Relaxed structures: F-43m ZnSe(100) on Pca21 Bi2MoO6(100)

6 cells of ZnSe(100) on 1 of Bi2MoO6(100), with [010] along [001]; the film is strained by −3.0% and −4.4% in the plane and +4.3% along its normal. The learned potential PET-MAD placed the film on the substrate, for up to three pairs of terminations. DFT then relaxed up to 6 Å on each side of the interface, with the rest of the substrate held and the rest of the film rigid, and the same atoms of each slab alone.

The interface (28 Bi, 14 Mo, 84 O, 42 Se and 42 Zn atoms), relaxed in r2SCAN+rVV10:
210
Lattice="5.4732 0 0 0 16.1837 0 0 0 53.76" pbc="T T F"
O 1.388 3.936 7.288
O 3.586 8.004 7.369
O 0.902 16.088 7.401
O 0.733 13.334 7.705
O 3.848 11.896 7.751
O 3.807 5.182 7.982
Bi 5.079 6.893 8.197
Bi 2.241 14.816 8.268
Mo 2.512 4.048 8.568
Mo 5.298 12.094 8.655
O 0.443 10.417 8.831
Bi 0.128 1.257 8.859
O 2.944 2.339 8.905
Bi 2.868 9.384 8.863
O 1.526 4.748 9.888
O 4.346 7.994 9.949
O 1.915 12.646 9.906
O 1.549 16.076 9.97
O 4.31 16.15 10.025
O 1.623 8.059 10.068
O 4.697 12.695 10.231
O 4.221 4.329 10.445
O 0.606 2.365 10.947
O 3.387 10.49 10.942
Bi 2.805 1.182 11.286
Bi 0.122 9.237 11.326
Mo 2.813 12.214 11.355
Mo 0.114 4.093 11.483
Bi 2.712 6.739 11.525
Bi 5.445 14.879 11.555
O 0.562 5.871 11.901
O 3.238 13.934 11.897
O 1.498 11.825 12.473
O 2.051 3.772 12.562
O 1.563 0.031 12.725
O 4.346 8.113 12.727
O 4.282 0.02 12.847
O 1.613 8.12 12.836
O 4.769 3.781 13.035
O 4.203 11.854 13.132
O 0.512 13.889 13.793
O 3.339 5.826 13.863
Mo 2.839 4.055 14.118
Bi 0.076 6.828 14.07
Bi 2.755 14.916 14.052
Mo 0.102 12.129 14.213
Bi 0.018 1.268 14.279
Bi 2.813 9.356 14.26
O 3.249 2.294 14.537
O 0.602 10.358 14.467
O 1.467 4.33 15.198
O 2.032 12.403 15.295
O 4.35 8.064 15.494
O 1.545 16.163 15.483
O 1.613 8.064 15.573
O 4.282 16.163 15.584
O 4.769 12.403 15.772
O 4.203 4.33 15.869
O 0.512 2.294 16.53
O 3.339 10.358 16.6
Bi 2.755 1.268 16.789
Bi 0.076 9.356 16.807
Mo 0.102 4.055 16.95
Mo 2.839 12.129 16.855
Bi 2.813 6.828 16.997
Bi 0.018 14.916 17.016
O 0.602 5.826 17.204
O 3.249 13.889 17.274
O 1.467 11.854 17.935
O 2.032 3.781 18.032
O 1.545 0.02 18.22
O 4.35 8.12 18.231
O 4.282 0.02 18.321
O 1.613 8.12 18.31
O 4.769 3.781 18.51
O 4.203 11.854 18.607
O 3.339 5.826 19.337
O 0.512 13.889 19.267
Bi 0.076 6.828 19.544
Bi 2.755 14.916 19.526
Mo 2.839 4.055 19.592
Bi 2.813 9.356 19.734
Mo 0.102 12.129 19.687
Bi 0.018 1.268 19.753
O 0.602 10.358 19.942
O 3.249 2.294 20.011
O 1.467 4.33 20.672
O 2.032 12.403 20.769
O 4.32 8.042 20.985
O 1.554 16.138 21.017
O 1.613 8.054 21.085
O 4.322 16.125 21.087
O 4.756 12.401 21.229
O 4.222 4.338 21.297
O 3.222 10.287 21.951
O 0.522 2.294 22.053
Bi 5.402 9.371 22.306
Mo 2.834 12.081 22.325
Bi 2.69 1.248 22.359
Mo 0.096 4.089 22.416
Bi 2.771 6.849 22.46
Bi 0.073 14.91 22.462
O 0.6 5.88 22.668
O 3.415 13.764 22.937
O 1.377 12.06 23.261
O 2.031 3.882 23.448
O 4.378 8.071 23.805
O 1.588 16.116 23.846
O 4.325 16.133 23.806
O 4.746 3.896 23.937
O 4.292 11.321 23.878
O 1.713 8.029 23.952
Bi 0.185 6.873 25.008
Bi 3.042 14.806 25.042
Mo 2.651 3.871 25.111
O 3.364 2.2 25.245
Mo 5.374 11.846 25.206
O 5.325 13.625 25.22
Bi 5.332 1.236 25.348
O 3.264 5.491 25.463
O 1.52 11.092 25.464
Bi 2.599 9.232 25.736
O 1.17 3.723 26.071
O 0.672 8.558 26.297
O 4.219 16.023 26.399
O 4.463 11.196 26.542
Zn 0.168 4.182 27.809
Zn 5.41 9.672 27.828
Zn 5.072 15.271 28.008
Se 1.393 0.486 28.375
Se 3.841 2.893 28.399
Se 1.414 5.963 28.487
Se 3.705 8.259 28.509
Se 1.418 11.237 28.647
Se 3.712 13.54 28.565
Zn 5.34 1.674 29.944
Zn 2.633 4.401 29.941
Zn 5.316 7.004 29.982
Zn 5.3 12.415 30.032
Zn 2.57 15.127 29.981
Zn 2.573 9.753 30.11
Se 3.952 0.337 31.436
Se 1.233 3.034 31.424
Se 3.96 5.696 31.487
Se 1.168 8.377 31.503
Se 1.173 13.839 31.487
Se 3.964 11.085 31.553
Zn 2.577 1.674 32.929
Zn 5.341 4.344 32.945
Zn 2.581 7.058 32.948
Zn 2.561 12.477 32.939
Zn 5.332 9.746 32.983
Zn 5.29 15.177 32.953
Se 1.211 0.32 34.423
Se 3.947 3.017 34.423
Se 1.211 5.714 34.423
Se 3.947 8.412 34.423
Se 1.211 11.109 34.423
Se 3.947 13.806 34.423
Zn 5.316 1.668 35.895
Zn 2.579 4.366 35.895
Zn 5.316 7.063 35.895
Zn 2.579 9.76 35.895
Zn 5.316 12.457 35.895
Zn 2.579 15.155 35.895
Se 3.947 0.32 37.367
Se 1.211 3.017 37.367
Se 3.947 5.714 37.367
Se 1.211 8.412 37.367
Se 3.947 11.109 37.367
Se 1.211 13.806 37.367
Zn 2.579 1.668 38.838
Zn 5.316 4.366 38.838
Zn 2.579 7.063 38.838
Zn 5.316 9.76 38.838
Zn 2.579 12.457 38.838
Zn 5.316 15.155 38.838
Se 1.211 0.32 40.31
Se 3.947 3.017 40.31
Se 1.211 5.714 40.31
Se 3.947 8.412 40.31
Se 1.211 11.109 40.31
Se 3.947 13.806 40.31
Zn 5.316 1.668 41.782
Zn 2.579 4.366 41.782
Zn 5.316 7.063 41.782
Zn 2.579 9.76 41.782
Zn 5.316 12.457 41.782
Zn 2.579 15.155 41.782
Se 3.954 0.332 43.251
Se 1.202 3.007 43.251
Se 3.954 5.727 43.251
Se 1.202 8.402 43.251
Se 3.954 11.121 43.251
Se 1.202 13.796 43.251
Zn 2.578 1.669 44.742
Zn 5.315 4.366 44.733
Zn 2.578 7.064 44.742
Zn 5.315 9.761 44.733
Zn 2.578 12.459 44.742
Zn 5.315 15.155 44.733
Se 1.419 0.106 46.259
Se 3.743 3.229 46.258
Se 1.419 5.501 46.259
Se 3.743 8.624 46.258
Se 1.419 10.895 46.259
Se 3.743 14.018 46.258
Zn 5.315 1.664 46.419
Zn 5.315 7.059 46.419
Zn 5.315 12.453 46.419

The strained slab of F-43m ZnSe(100) alone (42 Se and 42 Zn atoms), relaxed in r2SCAN+rVV10:
84
Lattice="5.4732 0 0 0 16.1837 0 0 0 32" pbc="T T F"
Zn 5.333 4.371 6.952
Zn 5.334 9.764 6.951
Zn 5.334 15.159 6.952
Se 1.437 0.536 7.112
Se 3.76 2.807 7.112
Se 1.437 5.93 7.112
Se 3.76 8.202 7.112
Se 1.438 11.324 7.111
Se 3.76 13.595 7.112
Zn 5.334 1.671 8.636
Zn 2.595 4.368 8.627
Zn 5.334 7.066 8.636
Zn 2.596 9.762 8.627
Zn 5.334 12.46 8.636
Zn 2.595 15.156 8.627
Se 3.978 0.306 10.118
Se 1.218 3.033 10.119
Se 3.977 5.701 10.119
Se 1.218 8.428 10.119
Se 3.978 11.096 10.119
Se 1.217 13.822 10.12
Zn 2.599 1.671 11.573
Zn 5.335 4.369 11.597
Zn 2.599 7.065 11.574
Zn 5.335 9.763 11.597
Zn 2.599 12.46 11.574
Zn 5.335 15.158 11.597
Se 1.229 0.323 13.052
Se 3.966 3.02 13.052
Se 1.229 5.718 13.052
Se 3.966 8.415 13.052
Se 1.229 11.112 13.052
Se 3.966 13.809 13.052
Zn 5.334 1.672 14.524
Zn 2.597 4.369 14.524
Zn 5.334 7.066 14.524
Zn 2.597 9.764 14.524
Zn 5.334 12.461 14.524
Zn 2.597 15.158 14.524
Se 3.966 0.323 15.996
Se 1.229 3.02 15.996
Se 3.966 5.718 15.996
Se 1.229 8.415 15.996
Se 3.966 11.112 15.996
Se 1.229 13.809 15.996
Zn 2.597 1.672 17.468
Zn 5.334 4.369 17.468
Zn 2.597 7.066 17.468
Zn 5.334 9.764 17.468
Zn 2.597 12.461 17.468
Zn 5.334 15.158 17.468
Se 1.229 0.323 18.94
Se 3.966 3.02 18.94
Se 1.229 5.718 18.94
Se 3.966 8.415 18.94
Se 1.229 11.112 18.94
Se 3.966 13.809 18.94
Zn 5.334 1.672 20.411
Zn 2.597 4.369 20.411
Zn 5.334 7.066 20.411
Zn 2.597 9.764 20.411
Zn 5.334 12.461 20.411
Zn 2.597 15.158 20.411
Se 3.972 0.336 21.88
Se 1.221 3.01 21.881
Se 3.972 5.73 21.88
Se 1.221 8.405 21.881
Se 3.972 11.125 21.88
Se 1.221 13.799 21.881
Zn 2.596 1.673 23.371
Zn 5.333 4.37 23.362
Zn 2.596 7.067 23.371
Zn 5.333 9.764 23.362
Zn 2.596 12.462 23.371
Zn 5.333 15.159 23.362
Se 1.438 0.109 24.888
Se 3.762 3.232 24.888
Se 1.438 5.504 24.888
Se 3.762 8.627 24.888
Se 1.438 10.899 24.888
Se 3.762 14.022 24.888
Zn 5.333 1.667 25.049
Zn 5.333 7.062 25.049
Zn 5.333 12.457 25.049

The interface (28 Bi, 14 Mo, 84 O, 42 Se and 42 Zn atoms), relaxed in r2SCAN+rVV10:
210
Lattice="5.4732 0 0 0 16.1837 0 0 0 53.76" pbc="T T F"
O 1.624 3.781 7.313
O 3.43 8.178 7.42
O 3.705 16.052 7.511
O 3.981 12.137 7.692
O 3.804 5.355 8.023
O 0.824 13.597 7.994
Bi 5.026 7.144 8.152
Bi 5.065 1.064 8.556
Mo 2.658 4.096 8.624
O 0.509 10.443 8.58
Mo 5.419 12.181 8.644
Bi 2.826 14.689 8.842
Bi 2.803 9.565 8.927
O 3.338 2.436 9.021
O 1.487 16.095 9.844
O 1.557 4.737 9.859
O 4.358 8.046 9.973
O 1.954 12.257 9.953
O 1.628 8.136 10.065
O 4.222 16.116 10.162
O 4.722 12.564 10.273
O 4.208 4.489 10.51
O 0.53 2.418 10.879
Bi 2.562 1.271 11.24
O 3.418 10.359 11.165
Bi 0.109 9.263 11.377
Mo 0.1 4.115 11.509
Bi 2.722 6.794 11.507
Mo 2.841 12.104 11.452
Bi 5.439 14.885 11.622
O 3.192 13.905 11.83
O 0.62 5.869 11.924
O 2.038 3.732 12.594
O 1.507 11.815 12.578
O 1.528 0.029 12.736
O 4.361 8.111 12.759
O 4.282 0.02 12.877
O 1.613 8.12 12.865
O 4.769 3.781 13.065
O 4.203 11.854 13.162
O 0.512 13.889 13.823
O 3.339 5.826 13.892
Mo 2.839 4.055 14.147
Bi 0.076 6.828 14.099
Bi 2.755 14.916 14.081
Mo 0.102 12.129 14.242
Bi 0.018 1.268 14.308
Bi 2.813 9.356 14.29
O 0.602 10.358 14.497
O 3.249 2.294 14.566
O 1.467 4.33 15.227
O 2.032 12.403 15.324
O 4.35 8.064 15.524
O 1.545 16.163 15.512
O 1.613 8.064 15.602
O 4.282 16.163 15.614
O 4.769 12.403 15.802
O 4.203 4.33 15.899
O 0.512 2.294 16.56
O 3.339 10.358 16.63
Bi 2.755 1.268 16.818
Bi 0.076 9.356 16.837
Mo 2.839 12.129 16.884
Mo 0.102 4.055 16.979
Bi 2.813 6.828 17.027
Bi 0.018 14.916 17.045
O 0.602 5.826 17.234
O 3.249 13.889 17.304
O 1.467 11.854 17.965
O 2.032 3.781 18.061
O 1.545 0.02 18.25
O 1.613 8.12 18.34
O 4.35 8.12 18.261
O 4.282 0.02 18.351
O 4.769 3.781 18.539
O 4.203 11.854 18.636
O 0.512 13.889 19.297
O 3.339 5.826 19.367
Mo 2.839 4.055 19.621
Bi 0.076 6.828 19.574
Bi 2.755 14.916 19.555
Mo 0.102 12.129 19.716
Bi 0.018 1.268 19.782
Bi 2.813 9.356 19.764
O 3.249 2.294 20.041
O 0.602 10.358 19.971
O 1.467 4.33 20.702
O 2.032 12.403 20.799
O 4.334 8.034 20.975
O 1.526 16.138 21.004
O 1.605 8.079 21.12
O 4.255 16.151 21.105
O 4.247 4.345 21.325
O 4.79 12.479 21.276
O 3.419 10.328 21.9
O 0.519 2.219 21.954
Bi 2.694 1.335 22.253
Bi 0.008 9.35 22.334
Mo 2.877 12.045 22.336
Mo 0.063 3.959 22.472
Bi 2.819 6.867 22.506
Bi 5.405 14.942 22.522
O 0.658 5.638 22.917
O 3.307 13.758 22.994
O 1.56 11.582 23.367
O 1.914 3.323 23.733
O 4.327 8.002 23.656
O 1.578 0.134 23.813
O 4.587 3.588 23.88
O 1.607 8.039 23.958
O 4.369 11.426 24.027
O 4.324 0.023 24.052
O 0.794 13.74 24.529
O 3.264 5.756 24.897
Bi 0.007 6.792 24.978
Bi 0.212 1.202 25.237
Mo 2.66 4.079 25.203
Mo 0.01 12.223 25.161
Bi 2.63 14.876 25.201
Bi 2.184 9.215 25.834
O 0.116 8.702 26.048
O 1.175 11.151 26.004
O 1.168 4.395 26.108
O 3.58 2.948 26.153
O 4.446 12.933 26.336
O 1.034 15.815 26.343
Zn 0.153 3.898 27.774
Zn 0.22 14.791 27.827
Zn 5.362 9.051 27.996
Se 4.016 5.395 28.42
Se 3.914 16.142 28.375
Se 1.533 2.232 28.52
Se 1.722 7.728 28.533
Se 3.909 10.711 28.522
Se 1.628 13.103 28.48
Zn 2.791 3.811 29.893
Zn 0.046 11.973 29.919
Zn 5.442 1.121 29.969
Zn 0.016 6.449 30.011
Zn 2.771 14.629 29.957
Zn 2.82 9.268 30.119
Se 1.444 5.153 31.438
Se 4.166 13.3 31.442
Se 1.384 15.964 31.446
Se 4.131 2.503 31.452
Se 4.207 7.869 31.499
Se 1.367 10.605 31.474
Zn 2.768 1.124 32.911
Zn 0.049 3.823 32.924
Zn 2.783 6.523 32.929
Zn 2.797 11.942 32.911
Zn 0.054 14.619 32.935
Zn 0.067 9.243 32.962
Se 1.419 2.484 34.4
Se 4.155 5.182 34.4
Se 1.419 7.879 34.4
Se 4.155 10.576 34.4
Se 1.419 13.273 34.4
Se 4.155 15.971 34.4
Zn 0.051 1.136 35.872
Zn 2.787 3.833 35.872
Zn 0.051 6.53 35.872
Zn 2.787 9.227 35.872
Zn 0.051 11.925 35.872
Zn 2.787 14.622 35.872
Se 4.155 2.484 37.344
Se 1.419 5.182 37.344
Se 4.155 7.879 37.344
Se 1.419 10.576 37.344
Se 4.155 13.273 37.344
Se 1.419 15.971 37.344
Zn 2.787 1.136 38.816
Zn 0.051 3.833 38.816
Zn 2.787 6.53 38.816
Zn 0.051 9.227 38.816
Zn 2.787 11.925 38.816
Zn 0.051 14.622 38.816
Se 1.419 2.484 40.288
Se 4.155 5.182 40.288
Se 1.419 7.879 40.288
Se 4.155 10.576 40.288
Se 1.419 13.273 40.288
Se 4.155 15.971 40.288
Zn 0.051 1.136 41.759
Zn 2.787 3.833 41.759
Zn 0.051 6.53 41.759
Zn 2.787 9.227 41.759
Zn 0.051 11.925 41.759
Zn 2.787 14.622 41.759
Se 4.162 2.472 43.228
Se 1.411 5.192 43.228
Se 4.162 7.866 43.228
Se 1.411 10.586 43.228
Se 4.162 13.261 43.228
Se 1.411 15.981 43.228
Zn 2.786 1.135 44.719
Zn 0.05 3.832 44.71
Zn 2.786 6.529 44.719
Zn 0.05 9.227 44.71
Zn 2.786 11.924 44.719
Zn 0.05 14.621 44.71
Se 1.627 2.698 46.236
Se 3.951 4.969 46.235
Se 1.627 8.092 46.236
Se 3.951 10.364 46.235
Se 1.627 13.487 46.236
Se 3.951 15.759 46.235
Zn 0.05 1.14 46.396
Zn 0.05 6.535 46.396
Zn 0.05 11.929 46.396

The interface (28 Bi, 14 Mo, 84 O, 42 Se and 42 Zn atoms), relaxed in r2SCAN+rVV10:
210
Lattice="5.4732 0 0 0 16.1837 0 0 0 56" pbc="T T F"
O 0.641 2.631 7.561
O 3.973 4.407 7.607
Bi 2.608 1.427 8.497
Mo 5.419 3.985 8.459
O 0.845 5.534 8.653
Bi 2.945 6.802 8.691
O 1.353 0.148 9.566
O 2.049 3.17 9.706
O 3.936 0.397 9.833
O 1.659 8 9.843
O 4.317 8.051 9.767
O 4.774 3.413 10.05
O 4.006 11.87 10.215
O 3.322 5.587 10.425
O 0.697 13.583 10.358
Bi 2.605 14.966 10.828
Bi 0.158 6.933 11.045
Bi 5.423 1.206 11.182
Mo 2.899 3.902 11.165
Bi 2.876 9.364 11.166
Mo 5.433 12.153 11.151
O 0.657 10.473 11.309
O 3.328 2.275 11.796
O 1.552 4.372 12.172
O 2 12.529 12.321
O 1.579 16.036 12.393
O 1.621 8.087 12.536
O 4.366 8.083 12.476
O 4.278 16.048 12.537
O 4.264 4.445 12.775
O 4.766 12.605 12.752
O 0.501 2.339 13.489
O 3.389 10.415 13.473
Bi 2.804 1.132 13.782
Bi 0.058 9.381 13.795
Mo 2.824 12.169 13.812
Mo 0.102 4.055 13.941
Bi 2.813 6.828 13.988
Bi 0.018 14.916 14.007
O 0.602 5.826 14.195
O 3.249 13.889 14.265
O 1.467 11.854 14.926
O 2.032 3.781 15.023
O 1.545 0.02 15.211
O 4.35 8.12 15.222
O 4.282 0.02 15.312
O 1.613 8.12 15.301
O 4.769 3.781 15.5
O 4.203 11.854 15.597
O 3.339 5.826 16.328
O 0.512 13.889 16.258
Bi 0.076 6.828 16.535
Bi 2.755 14.916 16.517
Mo 2.839 4.055 16.583
Bi 0.018 1.268 16.744
Bi 2.813 9.356 16.725
Mo 0.102 12.129 16.678
O 0.602 10.358 16.932
O 3.249 2.294 17.002
O 1.467 4.33 17.663
O 2.032 12.403 17.76
O 1.545 16.163 17.948
O 1.613 8.064 18.038
O 4.35 8.064 17.959
O 4.282 16.163 18.049
O 4.769 12.403 18.237
O 4.203 4.33 18.334
O 0.512 2.294 18.995
O 3.339 10.358 19.065
Bi 2.755 1.268 19.254
Bi 0.076 9.356 19.272
Mo 2.839 12.129 19.32
Mo 0.102 4.055 19.415
Bi 2.813 6.828 19.462
Bi 0.018 14.916 19.481
O 0.602 5.826 19.67
O 3.249 13.889 19.739
O 1.467 11.854 20.4
O 2.032 3.781 20.497
O 1.545 0.02 20.685
O 4.35 8.12 20.697
O 4.282 0.02 20.787
O 1.613 8.12 20.775
O 4.769 3.781 20.975
O 4.203 11.854 21.072
O 0.512 13.889 21.733
O 3.339 5.826 21.802
Bi 0.05 6.851 22.003
Bi 2.711 14.789 21.981
Mo 2.816 4.054 22.067
Bi 0.052 1.099 22.213
Bi 2.785 9.382 22.186
Mo 0.087 12.151 22.182
O 3.238 2.339 22.509
O 0.648 10.406 22.484
O 1.49 4.42 23.205
O 2.011 12.588 23.274
O 1.62 8.11 23.515
O 4.351 8.116 23.453
O 1.539 15.982 23.47
O 4.307 15.98 23.595
O 4.722 12.488 23.666
O 4.237 4.351 23.924
O 0.604 2.27 24.264
O 3.364 10.456 24.743
Bi 2.711 1.114 24.799
Bi 0.135 9.369 24.838
Mo 0.123 3.875 24.905
Bi 2.89 6.945 24.922
Mo 2.676 12.126 24.889
Bi 5.381 14.88 25.122
O 0.678 5.53 25.558
O 3.462 13.522 25.674
O 1.241 11.871 25.82
O 2.037 3.345 26.097
O 4.387 8.024 26.14
O 1.259 0.26 26.175
O 1.579 8.05 26.213
O 4.125 0.042 26.362
O 4.796 3.144 26.392
O 3.724 5.457 27.116
Bi 0.203 6.845 27.308
Bi 5.384 1.207 27.536
Mo 2.868 3.944 27.529
O 3.385 2.421 28.409
O 1.565 4.637 28.506
Zn 2.837 1.334 29.998
Zn 2.231 5.861 30.059
Zn 2.607 11.716 30.142
Se 4.189 10.148 30.374
Se 1.02 13.278 30.363
Se 4.137 15.664 30.37
Se 1.077 7.798 30.456
Se 4.162 4.762 30.598
Se 0.986 2.456 30.711
Zn 2.654 9.001 31.923
Zn 5.35 11.715 31.914
Zn 2.582 14.433 31.875
Zn 5.304 6.361 32.023
Zn 5.325 0.822 32.057
Zn 2.615 3.604 32.129
Se 1.259 10.371 33.408
Se 3.948 13.054 33.391
Se 3.968 2.207 33.54
Se 1.226 5.015 33.515
Se 3.952 7.692 33.49
Se 1.263 15.694 33.482
Zn 5.341 3.611 34.943
Zn 5.371 9.039 34.923
Zn 2.609 11.713 34.917
Zn 5.312 14.367 34.923
Zn 2.571 0.887 34.966
Zn 2.617 6.326 34.964
Se 1.234 2.263 36.412
Se 3.97 4.96 36.412
Se 1.234 7.658 36.412
Se 3.97 10.355 36.412
Se 1.234 13.052 36.412
Se 3.97 15.75 36.412
Zn 5.339 0.914 37.883
Zn 2.602 3.612 37.883
Zn 5.339 6.309 37.883
Zn 2.602 9.006 37.883
Zn 5.339 11.704 37.883
Zn 2.602 14.401 37.883
Se 3.97 2.263 39.355
Se 1.234 4.96 39.355
Se 3.97 7.658 39.355
Se 1.234 10.355 39.355
Se 3.97 13.052 39.355
Se 1.234 15.75 39.355
Zn 2.602 0.914 40.827
Zn 5.339 3.612 40.827
Zn 2.602 6.309 40.827
Zn 5.339 9.006 40.827
Zn 2.602 11.704 40.827
Zn 5.339 14.401 40.827
Se 1.234 2.263 42.299
Se 3.97 4.96 42.299
Se 1.234 7.658 42.299
Se 3.97 10.355 42.299
Se 1.234 13.052 42.299
Se 3.97 15.75 42.299
Zn 5.339 0.914 43.771
Zn 2.602 3.612 43.771
Zn 5.339 6.309 43.771
Zn 2.602 9.006 43.771
Zn 5.339 11.704 43.771
Zn 2.602 14.401 43.771
Se 3.962 2.273 45.24
Se 1.241 4.948 45.239
Se 3.962 7.668 45.24
Se 1.241 10.342 45.239
Se 3.962 13.062 45.24
Se 1.241 15.737 45.239
Zn 2.601 0.914 46.722
Zn 5.338 3.611 46.731
Zn 2.601 6.308 46.722
Zn 5.338 9.005 46.731
Zn 2.601 11.703 46.722
Zn 5.338 14.4 46.731
Se 1.03 2.051 48.247
Se 4.179 5.174 48.248
Se 1.03 7.446 48.247
Se 4.179 10.569 48.248
Se 1.03 12.84 48.247
Se 4.179 15.963 48.248
Zn 2.601 3.616 48.408
Zn 2.601 9.011 48.408
Zn 2.601 14.405 48.408
